Relaxed crystal structures

Y3Si6N11 (P4bm), relaxed in r2SCAN:
{"group": "P4bm", "cell": {"a": 9.9, "c": 4.85}, "sites": [["Y", "2a", 0, 0, 0], ["Y", "4c", 0.1826, 0.6826, 0.0128], ["Si", "4c", 0.3809, 0.8809, 0.07], ["Si", "8d", 0.0798, 0.2083, 0.5579], ["N", "2b", 0.5, 0, 0.1012], ["N", "4c", 0.3476, 0.8476, 0.7218], ["N", "8d", 0.0791, 0.2235, 0.2036], ["N", "8d", 0.0793, 0.8189, 0.6799]]}

CdSiN2 (Pna21), relaxed in r2SCAN:
{"group": "Pna2_1", "cell": {"a": 5.379, "b": 6.714, "c": 5.25}, "sites": [["Cd", "4a", 0.0756, 0.1241, 0], ["Si", "4a", 0.0628, 0.6248, 0.0036], ["N", "4a", 0.0375, 0.5801, 0.3303], ["N", "4a", 0.1244, 0.1696, 0.4274]]}

Ca7SiN6 (Pbcn), relaxed in r2SCAN:
{"group": "Pbcn", "cell": {"a": 10.728, "b": 6.132, "c": 12.922}, "sites": [["Ca", "4c", 0, 0.059, 0.25], ["Ca", "8d", 0.0389, 0.2355, 0.5212], ["Ca", "8d", 0.2047, 0.3888, 0.1212], ["Ca", "8d", 0.2269, 0.3555, 0.8745], ["Si", "4c", 0, 0.5684, 0.25], ["N", "8d", 0.0455, 0.4009, 0.3548], ["N", "8d", 0.1262, 0.2624, 0.7095], ["N", "8d", 0.1667, 0.0924, 0.997]]}

Sr2Si5N8 (Pmn21), relaxed in r2SCANh:
{"group": "Pmn2_1", "cell": {"a": 5.696, "b": 6.822, "c": 9.311}, "sites": [["Sr", "2a", 0, 0.1169, 0], ["Sr", "2a", 0, 0.1283, 0.3682], ["Si", "2a", 0, 0.58, 0.907], ["Si", "2a", 0, 0.5981, 0.4663], ["Si", "2a", 0, 0.9453, 0.6907], ["Si", "4b", 0.2482, 0.6672, 0.1853], ["N", "2a", 0, 0.4141, 0.5951], ["N", "2a", 0, 0.5748, 0.0964], ["N", "2a", 0, 0.8091, 0.846], ["N", "2a", 0, 0.8253, 0.53], ["N", "4b", 0.2471, 0.0874, 0.6964], ["N", "4b", 0.2494, 0.5559, 0.3573]]}
